Relaxed structures: bilayer Bi2Te2Se

The layers stand free in vacuum.

One layer alone (2 Bi, 1 Se and 2 Te atoms), relaxed in r2SCAN+rVV10:
5
Lattice="4.2948 0 0 -2.1474 3.7194 0 0 0 32.4" pbc="T T F"
Te 2.147 1.24 17.751
Bi 0 0 19.505
Se 0 2.48 21.362
Bi 2.147 1.24 23.219
Te 0 0 24.972
